Relaxed point defects in Ca3Ag2Ga9 (Pmmn)

Each is one defect in a periodic cell, named by the atoms that it adds and removes. Nearby atoms may have rearranged, and its site needn't be the most stable one. Unless it was free, the lattice is the bulk crystal's, which may come from another functional.

One Ga vacancy (Ag12Ca18Ga53), relaxed in r2SCAN:
83
Lattice="0 0 -9.6969 0 -12.865 0 -13.0076 -25.73 0" pbc="T T T"
Ga -8.682 -27.498 -9.385
Ga -8.682 -23.914 -9.385
Ga -4.326 -14.633 -9.385
Ga -4.326 -11.049 -9.385
Ga 0 -11.039 -9.377
Ga 0 -1.779 -9.377
Ag -10.837 -25.706 -9.177
Ag -2.17 -12.841 -9.177
Ag -6.504 -25.706 -9.141
Ga -8.674 -21.389 -8.557
Ga -4.334 -21.389 -8.557
Ga -8.674 -17.158 -8.558
Ga -4.334 -17.158 -8.558
Ga 0 -8.487 -8.51
Ga 0 -4.33 -8.51
Ca -10.823 -32.139 -7.271
Ca -6.504 -19.274 -7.269
Ca -2.185 -6.409 -7.271
Ca -10.853 -28.269 -7.246
Ca -10.854 -23.144 -7.246
Ca -6.504 -23.149 -7.243
Ca -6.504 -15.398 -7.244
Ca -2.154 -15.404 -7.246
Ca -2.154 -10.279 -7.246
Ag -8.692 -25.706 -7.124
Ag -4.316 -12.841 -7.124
Ag 0 -12.842 -7.133
Ga -8.686 -21.259 -6.004
Ga -4.322 -21.259 -6.004
Ga -8.685 -17.288 -6.005
Ga -4.322 -17.288 -6.005
Ga 0 -8.331 -5.931
Ga 0 -4.485 -5.932
Ga -10.867 -25.706 -5.37
Ga -6.504 -25.706 -5.404
Ga -2.141 -12.841 -5.37
Ga -8.675 -27.665 -5.085
Ga -8.675 -23.748 -5.085
Ga -4.332 -14.8 -5.085
Ga -4.332 -10.883 -5.085
Ga 0 -10.869 -5.097
Ga 0 -1.949 -5.096
Ga -10.856 -34.005 -4.564
Ga -10.855 -30.272 -4.565
Ga -6.504 -21.239 -4.577
Ga -6.504 -17.308 -4.577
Ga -2.152 -8.275 -4.564
Ga -2.152 -4.542 -4.565
Ga -8.66 -19.274 -4.273
Ga -4.348 -19.274 -4.273
Ga -10.856 -27.719 -3.657
Ga -10.857 -23.693 -3.657
Ga -2.151 -14.854 -3.657
Ga -2.151 -10.828 -3.657
Ga -6.504 -23.738 -3.645
Ga -6.504 -14.809 -3.645
Ag -10.761 -32.139 -2.501
Ag -6.504 -19.274 -2.529
Ca 0 -8.879 -2.483
Ag -2.247 -6.409 -2.501
Ca 0 -3.939 -2.484
Ca -8.671 -29.582 -2.412
Ca -8.688 -25.706 -2.396
Ca -8.671 -21.831 -2.412
Ca -4.337 -16.717 -2.412
Ca -4.32 -12.841 -2.396
Ca 0 -12.841 -2.401
Ca -4.337 -8.966 -2.412
Ga -10.858 -27.834 -1.109
Ga -10.858 -23.579 -1.109
Ga -6.504 -23.606 -1.095
Ga -2.149 -14.969 -1.109
Ga -6.504 -14.942 -1.095
Ga -2.149 -10.714 -1.109
Ag -8.634 -19.274 -0.476
Ag -4.373 -19.274 -0.476
Ag 0 -6.409 -0.528
Ga -10.856 -33.919 -0.277
Ga -10.856 -30.359 -0.277
Ga -6.504 -21.085 -0.269
Ga -6.504 -17.463 -0.269
Ga -2.151 -8.189 -0.277
Ga -2.151 -4.629 -0.277
